Relaxed structures from a DFT study of these cases:
- RuO4 adsorbed on a full inhibitor layer of butanoic acid (bound by nPrCOOH + OH* → C4H7O2* + H2O; 3.4 per nm²) on amorphous SiO2 with 4.1 OH per nm²
- the reaction [C4H6O2]H* + RuO4 → [C4H6O2]ORuO2(OH)* at a full inhibitor layer of butanoic acid (bound by nPrCOOH + OH* → C4H7O2* + H2O; 3.4 per nm²) on amorphous SiO2 with 4.1 OH per nm²
- the reaction O-H* + RuO4 → O-RuO3(OH)* at a full inhibitor layer of butanoic acid (bound by nPrCOOH + OH* → C4H7O2* + H2O; 3.4 per nm²) on amorphous SiO2 with 4.1 OH per nm²
- RuO4 adsorbed on a full inhibitor layer of butanoic acid (bound by nPrCOOH + OH* → C4H7O2* + H2O; 3.4 per nm²), less one molecule per cell, on amorphous SiO2 with 4.1 OH per nm²
- the reaction [C4H6O2]H* + RuO4 → [C4H6O2]ORuO2(OH)* at a full inhibitor layer of butanoic acid (bound by nPrCOOH + OH* → C4H7O2* + H2O; 3.4 per nm²), less one molecule per cell, on amorphous SiO2 with 4.1 OH per nm²
- the reaction O-H* + RuO4 → O-RuO3(OH)* at a full inhibitor layer of butanoic acid (bound by nPrCOOH + OH* → C4H7O2* + H2O; 3.4 per nm²), less one molecule per cell, on amorphous SiO2 with 4.1 OH per nm²

They can include metastable forms and reference structures, such as a clean host or a free molecule. Learned potentials proposed many of the starting structures, and made any amorphous part.

A slab (C20H42O69RuSi29), relaxed in r2SCAN+rVV10 with the first 34 atoms held:
161
Lattice="12.0481 0 0 -0.1842 12.0409 0 0 0 27.5" pbc="T T F"
H 6.495 8.504 6
H 1.397 2.37 6.221
H 5.891 4.253 6.189
H 11.44 11.547 6.235
O 0.269 11.591 6.618
O 0.771 2.226 6.933
O 8.161 3.645 7.092
H 10.633 4.226 7.212
Si 6.606 3.958 7.436
Si 6.571 8.685 7.449
Si 0.771 0.764 7.654
O 7.192 10.182 7.743
H 2.94 4.14 7.884
Si 9.444 3.98 8.027
O 5.941 2.668 8.148
O 7.549 7.546 8.092
O 5.076 8.57 8.086
O 2.237 0.405 8.21
O 6.488 5.182 8.481
O 9.145 0.083 8.704
O 11.695 0.874 8.784
O 9.067 5.368 8.81
O 3.884 10.753 8.875
O 9.703 2.679 8.951
Si 7.654 6.183 8.968
Si 7.948 10.878 9
Si 3.326 0.06 9.347
Si 10.2 1.178 9.301
Si 4.285 9.267 9.312
O 8.806 9.659 9.647
O 2.968 8.441 9.835
O 6.863 11.426 10.101
O 5.329 9.28 10.562
O 2.308 11.819 10.685
Si 3.016 4.296 9.328
O 3.022 5.893 9.456
O 4.47 1.162 9.655
Si 5.357 2.512 9.656
O 4.382 3.744 9.99
O 1.805 3.6 10.151
O 7.294 6.459 10.511
Si 2.86 7.02 10.567
O 6.541 2.608 10.764
O 10.346 1.116 10.904
Si 9.174 9.471 11.225
O 1.415 6.783 11.274
O 10.638 10.026 11.539
O 11.738 3.3 11.551
O 4.135 7.03 11.581
O 9.028 3.193 11.746
Si 1.309 3.312 11.669
O 9.007 7.951 11.728
Si 7.1 11.492 11.716
Si 10.449 2.397 11.901
Si 4.986 8.388 11.921
Si 7.602 2.441 11.967
Si 7.671 7.058 11.952
Si 1.986 0.283 12.133
O 7.959 0.866 12.06
O 8.132 10.334 12.099
O 1.96 1.92 12.211
O 0.292 11.818 12.286
O 6.416 7.932 12.524
O 1.729 4.572 12.642
Si 1.196 6.111 12.736
Si 11.39 10.654 12.824
O 5.867 11.343 12.764
O 4.023 9.233 12.902
O 8.011 5.875 12.984
O 2.741 11.57 13.216
O 11.727 6.088 13.335
O 10.702 1.884 13.402
O 7.031 2.808 13.438
O 0.198 9.4 13.391
O 1.917 7.201 13.717
O 10.347 11.327 13.902
Si 3.355 10.271 13.955
Si 1.121 8.49 14.355
Si 5.89 11.381 14.408
Si 10.234 0.789 14.472
Si 8.51 5.7 14.503
O 9.089 4.21 14.684
Si 7.314 1.983 14.813
Si 11.273 6.494 14.847
O 9.692 6.783 14.845
O 6.169 0.847 14.945
O 8.708 1.136 14.882
O 2.279 9.476 14.89
O 7.188 10.476 14.887
O 1.018 0.66 15.005
O 4.518 10.757 14.952
H 2.538 2.767 15.212
O 7.194 6.119 15.406
O 0.063 7.789 15.386
H 9.517 3.986 15.539
H 4.789 7.011 15.505
O 11.611 5.223 15.826
H 9.523 10.104 15.847
O 11.046 1.039 15.896
C 0.352 1.065 15.926
H 8.685 8.596 15.884
O 7.062 3.022 16.038
C 2.825 2.974 16.244
H 4.672 5.416 16.229
C 7.453 10.257 16.205
H 3.905 3.122 16.274
C 8.758 9.555 16.406
H 2.354 3.917 16.545
C 4.704 6.483 16.459
H 2.547 6.704 16.563
C 7.232 6.275 16.75
H 2.895 0.911 16.857
O 0.182 10.382 16.851
C 11.081 4.865 17.029
O 10.347 3.909 17.091
O 6.685 10.598 17.071
C 0.898 1.633 17.201
C 2.406 1.838 17.172
C 3.43 6.904 17.174
C 5.934 6.765 17.315
H 0.362 2.565 17.399
C 6.767 2.883 17.366
O 8.243 6.071 17.383
H 3.452 7.975 17.395
H 6.05 7.848 17.466
H 6.944 0.813 17.639
H 8.466 1.677 17.725
O 2.784 10.394 17.751
O 6.041 3.686 17.883
H 11.254 6.743 17.911
H 10.049 8.728 17.873
C 9.16 9.368 17.861
H 0.58 0.964 18.011
C 7.418 1.717 18.045
H 10.182 11.278 18.035
H 3.312 6.367 18.119
H 2.749 2.047 18.189
H 0.569 5.71 18.187
C 11.52 5.71 18.172
Ru 1.192 10.051 18.16
H 5.84 6.322 18.308
H 8.381 8.813 18.39
O 1.056 8.424 18.571
C 9.446 10.68 18.58
H 8.538 11.275 18.667
H 9.835 5.291 19.407
C 10.92 5.322 19.511
O 0.73 11.005 19.469
C 7.298 1.767 19.561
H 9.829 10.505 19.588
H 6.252 1.93 19.827
H 7.894 3.836 19.78
H 11.238 4.308 19.77
H 9.223 2.686 19.926
H 7.58 0.791 19.965
C 8.171 2.855 20.17
H 10.977 7.309 20.369
C 11.324 6.3 20.604
H 0.362 6.345 20.719
H 8.075 2.882 21.256
H 10.895 6.015 21.565

A slab (C20H42O69RuSi29), relaxed in r2SCAN+rVV10 with the first 34 atoms held:
161
Lattice="12.0481 0 0 -0.1842 12.0409 0 0 0 27.5" pbc="T T F"
H 6.495 8.504 6
H 1.397 2.37 6.221
H 5.891 4.253 6.189
H 11.44 11.547 6.235
O 0.269 11.591 6.618
O 0.771 2.226 6.933
O 8.161 3.645 7.092
H 10.633 4.226 7.212
Si 6.606 3.958 7.436
Si 6.571 8.685 7.449
Si 0.771 0.764 7.654
O 7.192 10.182 7.743
H 2.94 4.14 7.884
Si 9.444 3.98 8.027
O 5.941 2.668 8.148
O 7.549 7.546 8.092
O 5.076 8.57 8.086
O 2.237 0.405 8.21
O 6.488 5.182 8.481
O 9.145 0.083 8.704
O 11.695 0.874 8.784
O 9.067 5.368 8.81
O 3.884 10.753 8.875
O 9.703 2.679 8.951
Si 7.654 6.183 8.968
Si 7.948 10.878 9
Si 3.326 0.06 9.347
Si 10.2 1.178 9.301
Si 4.285 9.267 9.312
O 8.806 9.659 9.647
O 2.968 8.441 9.835
O 6.863 11.426 10.101
O 5.329 9.28 10.562
O 2.308 11.819 10.685
Si 3.012 4.297 9.33
O 3.005 5.893 9.466
O 4.469 1.164 9.655
Si 5.356 2.514 9.657
O 4.382 3.749 9.987
O 1.805 3.594 10.153
O 7.294 6.46 10.51
Si 2.852 7.023 10.577
O 6.538 2.611 10.768
O 10.349 1.117 10.904
Si 9.179 9.472 11.223
O 1.414 6.788 11.3
O 10.648 10.018 11.531
O 11.74 3.304 11.558
O 4.135 7.032 11.582
O 9.031 3.193 11.743
Si 1.312 3.311 11.673
O 9.01 7.952 11.725
Si 7.103 11.492 11.715
Si 10.451 2.399 11.901
Si 7.673 7.061 11.95
Si 4.987 8.388 11.921
Si 7.604 2.443 11.968
Si 1.99 0.283 12.134
O 7.961 0.868 12.057
O 8.141 10.339 12.097
O 1.961 1.919 12.216
O 0.297 11.812 12.279
O 6.419 7.934 12.523
O 1.74 4.569 12.645
Si 1.206 6.106 12.762
Si 11.399 10.645 12.815
O 5.874 11.341 12.768
O 4.027 9.235 12.903
O 8.017 5.883 12.984
O 2.752 11.573 13.213
O 10.706 1.877 13.399
O 7.041 2.806 13.444
O 11.751 6.064 13.395
O 0.212 9.393 13.38
O 1.931 7.2 13.738
O 10.352 11.313 13.891
Si 3.364 10.276 13.955
Si 1.132 8.495 14.36
Si 5.899 11.381 14.412
Si 10.242 0.774 14.462
Si 8.528 5.7 14.497
O 9.123 4.215 14.651
Si 7.328 1.976 14.815
O 6.178 0.847 14.949
O 8.718 1.122 14.879
Si 11.28 6.507 14.894
O 9.7 6.79 14.853
O 2.285 9.487 14.892
O 7.193 10.471 14.889
O 1.025 0.63 14.968
O 4.525 10.76 14.955
H 2.663 2.626 15.149
O 7.209 6.098 15.41
O 0.073 7.813 15.401
H 9.556 3.971 15.5
H 4.782 6.976 15.546
H 9.538 10.087 15.827
C 0.371 1.041 15.895
O 11.064 1.016 15.882
O 11.614 5.289 15.938
H 8.675 8.595 15.867
O 7.092 3.013 16.043
C 2.921 2.868 16.182
H 4.004 2.988 16.243
C 7.478 10.276 16.209
H 4.697 5.372 16.252
H 2.468 3.834 16.427
C 8.771 9.548 16.394
C 4.719 6.437 16.496
H 2.559 6.632 16.63
C 7.255 6.246 16.754
H 2.909 0.829 16.869
O 0.237 10.406 16.859
O 10.326 3.845 17.022
C 2.443 1.782 17.14
C 11.024 4.832 17.073
O 6.735 10.655 17.081
C 0.928 1.627 17.153
C 3.448 6.83 17.234
H 0.427 2.586 17.301
C 5.959 6.723 17.335
C 6.91 2.897 17.394
O 8.271 6.041 17.379
H 6.07 7.806 17.492
H 3.46 7.897 17.479
H 8.713 1.804 17.618
O 2.843 10.335 17.747
H 7.238 0.868 17.78
H 10.084 8.701 17.827
C 9.195 9.341 17.84
O 6.153 3.651 17.94
H 0.573 1.006 17.984
H 10.195 11.265 18.019
C 7.711 1.819 18.06
H 11.732 6.553 18.106
H 2.774 2.016 18.156
H 3.347 6.274 18.17
Ru 1.24 10.062 18.168
C 11.382 5.545 18.333
H 5.882 6.274 18.327
H 8.426 8.776 18.373
H 1.314 4.679 18.466
O 1.05 8.447 18.609
C 9.49 10.641 18.579
H 8.576 11.218 18.715
H 10.475 5.602 18.937
C 0.425 4.776 19.098
H 0.063 3.765 19.303
O 0.823 11.059 19.46
C 7.773 1.98 19.573
H 8.266 4.093 19.563
H 9.916 10.449 19.565
H 9.666 3.025 19.652
H 8.17 1.057 20.004
H 6.758 2.1 19.958
C 8.638 3.162 19.996
H 1.175 6.477 20.209
C 0.787 5.476 20.4
H 1.55 4.915 20.942
H 11.961 5.571 21.047
H 8.652 3.271 21.081

A slab (C20H42O69RuSi29), relaxed in r2SCAN+rVV10 with the first 34 atoms held:
161
Lattice="12.0481 0 0 -0.1842 12.0409 0 0 0 27.5" pbc="T T F"
H 6.495 8.504 6
H 1.397 2.37 6.221
H 5.891 4.253 6.189
H 11.44 11.547 6.235
O 0.269 11.591 6.618
O 0.771 2.226 6.933
O 8.161 3.645 7.092
H 10.633 4.226 7.212
Si 6.606 3.958 7.436
Si 6.571 8.685 7.449
Si 0.771 0.764 7.654
O 7.192 10.182 7.743
H 2.94 4.14 7.884
Si 9.444 3.98 8.027
O 5.941 2.668 8.148
O 7.549 7.546 8.092
O 5.076 8.57 8.086
O 2.237 0.405 8.21
O 6.488 5.182 8.481
O 9.145 0.083 8.704
O 11.695 0.874 8.784
O 9.067 5.368 8.81
O 3.884 10.753 8.875
O 9.703 2.679 8.951
Si 7.654 6.183 8.968
Si 7.948 10.878 9
Si 3.326 0.06 9.347
Si 10.2 1.178 9.301
Si 4.285 9.267 9.312
O 8.806 9.659 9.647
O 2.968 8.441 9.835
O 6.863 11.426 10.101
O 5.329 9.28 10.562
O 2.308 11.819 10.685
Si 3.013 4.294 9.331
O 3.021 5.891 9.462
O 4.471 1.162 9.656
Si 5.358 2.512 9.656
O 4.38 3.743 9.99
O 1.803 3.596 10.157
O 7.305 6.459 10.513
Si 2.862 7.022 10.571
O 6.545 2.615 10.76
O 10.343 1.109 10.904
Si 9.177 9.478 11.224
O 1.418 6.789 11.279
O 10.649 10.023 11.524
O 11.739 3.286 11.568
O 4.136 7.035 11.585
Si 1.31 3.31 11.677
O 9.012 7.96 11.738
Si 7.096 11.496 11.711
O 9.036 3.183 11.757
Si 10.451 2.379 11.915
Si 4.99 8.39 11.926
Si 7.6 2.449 11.971
Si 7.683 7.056 11.957
Si 1.986 0.282 12.133
O 7.947 0.872 12.066
O 8.134 10.343 12.095
O 1.964 1.918 12.224
O 0.288 11.83 12.299
O 6.421 7.923 12.527
O 1.725 4.574 12.645
Si 1.194 6.115 12.738
O 5.842 11.351 12.735
Si 11.394 10.647 12.816
O 4.032 9.239 12.912
O 8.046 5.874 12.983
O 2.737 11.572 13.22
O 11.721 6.101 13.326
O 10.713 1.844 13.41
O 7.023 2.833 13.436
O 0.22 9.401 13.371
O 1.914 7.194 13.732
O 10.306 11.285 13.871
Si 3.349 10.272 13.964
Si 1.125 8.495 14.359
Si 5.868 11.409 14.375
Si 10.201 0.741 14.455
Si 8.538 5.622 14.495
O 9.129 4.132 14.629
O 8.678 1.115 14.843
Si 7.303 1.993 14.806
O 7.144 10.458 14.82
O 6.144 0.869 14.906
Si 11.301 6.483 14.855
O 9.712 6.684 14.912
O 2.284 9.473 14.9
O 4.513 10.78 14.955
O 0.907 0.15 15.205
H 9.329 9.351 15.324
H 9.632 3.917 15.448
O 7.199 5.987 15.389
O 0.038 7.818 15.375
H 4.72 6.619 15.501
H 2.394 2.441 15.569
O 11.774 5.247 15.82
O 10.977 0.935 15.904
H 8.083 8.275 15.858
C 0.244 0.676 16.068
O 7.061 2.988 16.064
C 8.618 9.186 16.138
C 7.585 10.259 16.079
H 4.692 5.002 16.185
C 4.658 6.064 16.441
H 2.495 6.121 16.518
C 2.689 2.526 16.618
H 3.772 2.657 16.657
C 7.191 5.986 16.746
O 10.521 3.772 16.906
H 2.735 0.411 16.989
H 2.235 3.436 17.024
C 11.274 4.715 16.96
H 11.12 10.096 16.955
O 7.139 10.866 17.026
C 3.348 6.385 17.147
C 5.866 6.393 17.315
C 0.757 1.086 17.415
C 2.263 1.299 17.414
C 6.941 2.792 17.422
O 8.185 5.72 17.38
H 3.275 7.449 17.385
H 5.921 7.478 17.482
H 9.786 8.054 17.51
C 9.31 9.038 17.482
H 7.811 0.891 17.603
H 8.954 2.214 17.634
H 0.204 1.971 17.741
O 4.625 9.652 17.738
C 10.342 10.13 17.724
H 9.881 11.12 17.697
O 5.139 0.364 17.891
C 7.978 1.895 18.013
O 6.072 3.365 18.014
H 0.47 0.281 18.104
H 3.265 5.824 18.083
H 11.622 6.435 18.106
C 11.759 5.352 18.218
H 0.799 5.216 18.253
H 5.79 5.927 18.298
H 8.559 9.042 18.277
H 2.61 1.385 18.448
H 10.825 10.014 18.697
Ru 4.783 10.979 18.763
H 9.995 4.946 19.349
C 7.964 1.862 19.532
C 11.074 4.828 19.469
H 11.26 3.754 19.558
H 10.013 1.17 19.714
O 3.372 11.102 19.678
H 8.625 11.919 19.739
O 6.084 10.769 19.811
H 6.97 1.573 19.881
H 8.138 2.873 19.911
C 9.014 0.899 20.07
C 11.558 5.553 20.717
H 11.347 6.623 20.655
H 0.587 5.435 20.854
H 9.034 0.9 21.16
H 11.063 5.169 21.61

A slab (C20H42O65Si29), relaxed in r2SCAN+rVV10 with the first 34 atoms held:
156
Lattice="12.0481 0 0 -0.1842 12.0409 0 0 0 30" pbc="T T F"
H 6.495 8.504 6
H 1.397 2.37 6.221
H 5.891 4.253 6.189
H 11.44 11.547 6.236
O 0.269 11.591 6.618
O 0.771 2.226 6.933
O 8.161 3.645 7.092
H 10.633 4.226 7.212
Si 6.606 3.958 7.436
Si 6.571 8.685 7.449
Si 0.771 0.764 7.654
O 7.192 10.182 7.744
H 2.94 4.14 7.884
Si 9.444 3.98 8.027
O 5.941 2.668 8.148
O 7.549 7.546 8.092
O 5.076 8.57 8.086
O 2.237 0.405 8.21
O 6.488 5.182 8.481
O 9.145 0.083 8.704
O 11.695 0.874 8.784
O 9.067 5.368 8.81
O 3.884 10.753 8.875
O 9.703 2.679 8.951
Si 7.654 6.183 8.968
Si 7.948 10.878 9.001
Si 3.326 0.06 9.346
Si 10.2 1.178 9.301
Si 4.285 9.267 9.312
O 8.806 9.659 9.647
O 2.968 8.441 9.835
O 6.863 11.426 10.101
O 5.329 9.28 10.562
O 2.308 11.819 10.685
Si 3.015 4.295 9.331
O 3.015 5.891 9.467
O 4.469 1.163 9.656
Si 5.359 2.512 9.657
O 4.384 3.745 9.99
O 1.808 3.591 10.156
O 7.302 6.461 10.513
Si 2.858 7.023 10.575
O 6.545 2.609 10.762
O 10.348 1.11 10.903
Si 9.178 9.478 11.225
O 1.415 6.789 11.288
O 10.648 10.028 11.528
O 11.741 3.29 11.564
O 4.134 7.036 11.587
Si 1.312 3.31 11.675
O 9.013 7.959 11.734
Si 7.096 11.495 11.713
O 9.037 3.183 11.753
Si 10.454 2.383 11.911
Si 4.989 8.392 11.926
Si 7.605 2.443 11.97
Si 7.681 7.061 11.954
Si 1.988 0.281 12.133
O 7.957 0.868 12.065
O 8.13 10.338 12.095
O 1.962 1.917 12.225
O 0.291 11.829 12.305
O 6.42 7.927 12.526
O 1.731 4.571 12.644
Si 1.197 6.11 12.747
O 5.847 11.36 12.743
Si 11.395 10.645 12.821
O 4.032 9.243 12.909
O 8.04 5.881 12.983
O 2.744 11.579 13.22
O 10.719 1.848 13.405
O 7.031 2.822 13.437
O 11.731 6.083 13.353
O 0.219 9.394 13.369
O 1.918 7.192 13.738
O 10.307 11.29 13.874
Si 3.353 10.276 13.964
Si 1.128 8.495 14.36
Si 5.876 11.405 14.386
Si 10.22 0.748 14.46
Si 8.539 5.632 14.491
O 9.13 4.142 14.612
Si 7.319 1.991 14.81
O 7.153 10.463 14.828
O 6.162 0.866 14.923
O 8.705 1.128 14.87
Si 11.3 6.485 14.874
O 9.712 6.695 14.912
O 2.289 9.471 14.895
O 4.515 10.778 14.957
H 2.452 2.258 15.149
O 0.925 0.021 15.211
H 9.625 3.92 15.436
O 7.206 5.997 15.396
O 0.044 7.82 15.382
H 9.333 9.421 15.375
H 4.744 6.698 15.511
O 11.049 0.963 15.878
O 11.766 5.274 15.876
H 8.132 8.295 15.901
C 0.314 0.673 16.023
H 3.826 2.743 16.144
O 7.071 3 16.057
C 7.545 10.261 16.113
C 2.752 2.553 16.157
H 4.685 5.091 16.212
C 8.623 9.229 16.183
H 2.251 3.498 16.394
C 4.674 6.155 16.457
H 2.512 6.262 16.547
C 7.208 6.025 16.751
H 2.905 0.539 16.906
O 10.467 3.765 16.87
C 11.25 4.679 16.975
H 11.091 10.222 17.007
O 7.028 10.828 17.043
C 2.407 1.473 17.176
C 3.376 6.512 17.167
C 0.905 1.227 17.287
C 5.894 6.466 17.321
C 6.913 2.804 17.409
O 8.201 5.758 17.387
H 3.325 7.58 17.396
H 5.977 7.551 17.481
C 9.312 9.112 17.531
H 7.665 0.86 17.637
H 0.354 2.132 17.556
H 8.891 2.111 17.637
H 9.826 8.147 17.568
H 9.81 11.216 17.717
C 10.304 10.243 17.767
C 7.897 1.862 18.022
O 6.05 3.404 17.985
H 0.683 0.491 18.071
H 3.286 5.963 18.109
H 2.784 1.761 18.161
H 11.651 6.297 18.246
H 0.805 5.042 18.281
C 11.767 5.206 18.271
H 5.812 6.009 18.308
H 8.557 9.095 18.322
H 10.778 10.161 18.747
H 10.005 4.763 19.39
C 7.877 1.864 19.542
H 11.227 3.513 19.47
C 11.081 4.597 19.483
H 9.881 1.061 19.757
H 8.425 11.881 19.783
H 6.866 1.642 19.89
H 8.112 2.87 19.9
C 8.865 0.852 20.105
C 11.604 5.185 20.785
H 11.44 6.264 20.822
H 0.628 5.009 20.899
H 8.875 0.868 21.196
H 11.1 4.743 21.644

A slab (C20H42O65Si29), relaxed in r2SCAN+rVV10 with the first 34 atoms held:
156
Lattice="12.0481 0 0 -0.1842 12.0409 0 0 0 30" pbc="T T F"
H 6.495 8.504 6
H 1.397 2.37 6.221
H 5.891 4.253 6.189
H 11.44 11.547 6.236
O 0.269 11.591 6.618
O 0.771 2.226 6.933
O 8.161 3.645 7.092
H 10.633 4.226 7.212
Si 6.606 3.958 7.436
Si 6.571 8.685 7.449
Si 0.771 0.764 7.654
O 7.192 10.182 7.744
H 2.94 4.14 7.884
Si 9.444 3.98 8.027
O 5.941 2.668 8.148
O 7.549 7.546 8.092
O 5.076 8.57 8.086
O 2.237 0.405 8.21
O 6.488 5.182 8.481
O 9.145 0.083 8.704
O 11.695 0.874 8.784
O 9.067 5.368 8.81
O 3.884 10.753 8.875
O 9.703 2.679 8.951
Si 7.654 6.183 8.968
Si 7.948 10.878 9.001
Si 3.326 0.06 9.346
Si 10.2 1.178 9.301
Si 4.285 9.267 9.312
O 8.806 9.659 9.647
O 2.968 8.441 9.835
O 6.863 11.426 10.101
O 5.329 9.28 10.562
O 2.308 11.819 10.685
Si 3.017 4.295 9.33
O 3.027 5.891 9.459
O 4.47 1.161 9.656
Si 5.359 2.511 9.656
O 4.384 3.743 9.991
O 1.807 3.598 10.156
O 7.302 6.456 10.513
Si 2.863 7.021 10.568
O 6.546 2.608 10.761
O 10.343 1.109 10.904
Si 9.173 9.476 11.226
O 1.416 6.785 11.268
O 10.639 10.03 11.535
O 11.738 3.288 11.557
O 4.134 7.034 11.585
Si 1.308 3.312 11.673
O 9.01 7.956 11.734
Si 7.093 11.495 11.713
O 9.036 3.186 11.755
Si 10.451 2.383 11.91
Si 4.989 8.39 11.925
Si 7.603 2.444 11.969
Si 7.68 7.054 11.956
Si 1.983 0.281 12.132
O 7.954 0.868 12.069
O 8.123 10.335 12.096
O 1.959 1.919 12.223
O 0.286 11.83 12.302
O 6.418 7.921 12.526
O 1.718 4.576 12.644
Si 1.186 6.117 12.728
O 5.842 11.36 12.742
Si 11.385 10.654 12.827
O 4.03 9.24 12.908
O 8.037 5.87 12.985
O 2.737 11.575 13.218
O 11.71 6.11 13.309
O 10.712 1.857 13.408
O 7.031 2.83 13.435
O 0.204 9.402 13.383
O 1.907 7.196 13.721
O 10.302 11.304 13.88
Si 3.348 10.273 13.961
Si 1.12 8.494 14.357
Si 5.87 11.407 14.385
Si 10.212 0.762 14.467
Si 8.52 5.657 14.505
O 9.103 4.166 14.684
Si 7.307 1.999 14.81
Si 11.284 6.489 14.836
O 7.155 10.474 14.831
O 6.154 0.87 14.919
O 8.695 1.141 14.877
O 9.698 6.727 14.889
O 2.283 9.468 14.893
O 4.51 10.777 14.953
O 0.92 0.08 15.2
H 2.437 2.349 15.172
O 7.183 6.052 15.389
O 0.042 7.804 15.377
H 9.566 3.964 15.525
H 4.729 6.793 15.466
H 9.374 9.544 15.491
O 11.702 5.213 15.777
O 11.034 0.983 15.888
H 8.208 8.332 15.887
C 0.307 0.72 16.021
O 7.043 3.015 16.051
C 7.49 10.253 16.128
C 2.759 2.605 16.184
H 3.836 2.772 16.161
H 4.653 5.18 16.154
C 8.619 9.282 16.237
C 4.642 6.243 16.407
H 2.284 3.552 16.459
H 2.481 6.351 16.464
C 7.168 6.094 16.744
H 2.884 0.567 16.88
C 11.234 4.822 16.994
O 6.893 10.765 17.042
O 10.476 3.886 17.068
C 3.335 6.597 17.099
C 2.402 1.503 17.176
C 0.896 1.279 17.282
C 5.848 6.543 17.293
H 3.281 7.664 17.334
H 10.948 10.394 17.281
C 6.805 2.812 17.387
O 8.153 5.832 17.393
H 0.356 2.193 17.539
H 5.937 7.626 17.46
H 7.386 0.814 17.585
C 9.213 9.151 17.629
H 8.709 1.958 17.708
H 9.779 8.218 17.672
O 5.96 3.466 17.931
H 11.661 6.669 17.894
H 9.561 11.272 17.941
C 7.676 1.776 18.026
H 3.23 6.041 18.036
C 10.112 10.328 17.983
H 0.657 0.555 18.073
C 11.772 5.606 18.143
H 2.785 1.759 18.166
H 0.81 5.445 18.16
H 5.747 6.082 18.277
H 8.404 9.058 18.358
H 10.525 10.225 18.989
H 10.043 5.372 19.374
C 7.552 1.733 19.541
C 11.126 5.276 19.477
H 11.323 4.229 19.72
H 6.494 1.689 19.808
H 8.006 0.803 19.895
H 7.784 3.865 19.854
H 9.284 2.948 19.983
C 8.216 2.928 20.211
H 11.42 7.23 20.37
C 11.643 6.182 20.585
H 0.677 6.091 20.703
H 8.101 2.891 21.295
H 11.18 5.934 21.542

A slab (C20H42O65Si29), relaxed in r2SCAN+rVV10 with the first 34 atoms held:
156
Lattice="12.0481 0 0 -0.1842 12.0409 0 0 0 30" pbc="T T F"
H 6.495 8.504 6
H 1.397 2.37 6.221
H 5.891 4.253 6.189
H 11.44 11.547 6.235
O 0.269 11.591 6.618
O 0.771 2.226 6.933
O 8.161 3.645 7.092
H 10.633 4.226 7.212
Si 6.606 3.958 7.436
Si 6.571 8.685 7.449
Si 0.771 0.764 7.654
O 7.192 10.182 7.744
H 2.94 4.14 7.884
Si 9.444 3.98 8.027
O 5.941 2.668 8.148
O 7.549 7.546 8.092
O 5.076 8.57 8.086
O 2.237 0.405 8.21
O 6.488 5.182 8.481
O 9.145 0.083 8.704
O 11.695 0.874 8.784
O 9.067 5.368 8.81
O 3.884 10.753 8.875
O 9.703 2.679 8.951
Si 7.654 6.183 8.968
Si 7.948 10.878 9.001
Si 3.326 0.06 9.346
Si 10.2 1.178 9.301
Si 4.285 9.267 9.312
O 8.806 9.659 9.647
O 2.968 8.441 9.835
O 6.863 11.426 10.101
O 5.329 9.28 10.562
O 2.308 11.819 10.685
Si 3.006 4.294 9.33
O 3.006 5.889 9.465
O 4.47 1.164 9.657
Si 5.355 2.515 9.657
O 4.373 3.744 9.99
O 1.795 3.595 10.153
O 7.324 6.442 10.525
Si 2.855 7.024 10.571
O 6.535 2.629 10.768
O 10.326 1.088 10.907
Si 9.195 9.474 11.218
O 1.402 6.811 11.268
O 10.678 10.003 11.497
O 11.725 3.26 11.557
O 4.13 7.03 11.583
O 9.037 3.173 11.745
Si 1.292 3.307 11.669
O 9.015 7.96 11.737
Si 7.099 11.479 11.713
Si 10.441 2.357 11.918
Si 4.976 8.397 11.923
Si 7.595 2.455 11.975
Si 7.677 7.072 11.965
Si 1.989 0.284 12.134
O 7.904 0.873 12.088
O 8.175 10.361 12.088
O 1.964 1.925 12.223
O 0.288 11.837 12.289
O 6.412 7.942 12.504
O 1.662 4.589 12.632
Si 1.146 6.134 12.717
O 5.856 11.26 12.729
Si 11.399 10.644 12.794
O 3.986 9.234 12.883
O 8.002 5.929 13.053
O 2.733 11.581 13.232
O 11.662 6.176 13.285
O 10.698 1.846 13.427
O 0.227 9.402 13.362
O 7.073 2.877 13.45
O 1.891 7.176 13.734
O 10.289 11.278 13.823
H 4.154 5.561 13.936
Si 3.352 10.269 13.962
H 3.393 3.171 14.316
H 5.476 4.48 14.331
Si 1.13 8.501 14.35
Si 5.882 11.376 14.371
Si 10.192 0.715 14.454
Si 8.54 5.661 14.548
O 9.19 4.181 14.668
C 4.575 4.943 14.734
O 6.108 0.88 14.782
Si 7.294 1.97 14.792
Si 11.28 6.534 14.834
O 8.677 1.109 14.854
O 2.295 9.457 14.901
O 7.202 10.532 14.886
O 4.526 10.747 14.944
O 9.693 6.752 14.956
C 3.604 3.846 15.147
H 10.07 4.091 15.054
O 0.662 11.963 15.204
O 0.047 7.832 15.384
H 2.648 4.253 15.489
O 6.35 7.77 15.481
O 7.299 5.736 15.593
C 6.225 6.586 15.646
O 11.696 5.175 15.671
H 9.467 9.903 15.755
O 10.965 0.814 15.915
C 4.964 5.84 15.923
H 4.031 3.256 15.961
C 0.179 0.354 16.114
O 7.01 2.927 16.061
H 4.182 6.564 16.146
H 2.99 0.988 16.182
C 7.503 10.551 16.209
H 1.981 6.41 16.521
H 8.434 8.707 16.478
C 8.725 9.761 16.547
H 5.147 5.204 16.795
C 11.939 4.816 16.973
O 6.83 11.167 17.001
C 3.098 0.827 17.256
H 9.266 2.438 17.307
O 11.794 3.666 17.279
H 1.928 10.953 17.307
H 4.093 0.413 17.425
C 7.216 2.979 17.407
C 0.605 0.422 17.547
H 11.274 9.346 17.521
C 1.844 6.257 17.594
H 8.163 1.132 17.671
H 11.815 6.808 17.713
H 3.045 1.8 17.752
C 1.831 11.934 17.781
H 0.496 1.464 17.866
C 8.384 2.18 17.905
H 2.469 5.402 17.867
C 0.372 5.912 17.87
C 9.278 10.104 17.921
H 9.543 11.166 17.942
H 1.676 8.366 18.047
O 6.477 3.641 18.083
H 11.721 11.905 18.12
H 3.321 7.74 18.16
H 10.201 8.194 18.316
C 10.485 9.249 18.272
C 2.273 7.504 18.352
H 8.491 9.976 18.667
H 0.246 5.58 18.901
H 1.965 11.781 18.855
H 10.164 3.9 19.228
H 10.905 9.519 19.243
C 8.652 2.364 19.392
H 8.515 4.526 19.422
H 2.15 7.373 19.429
H 9.36 1.593 19.708
C 9.208 3.742 19.731
H 7.725 2.187 19.942
H 9.37 3.846 20.805
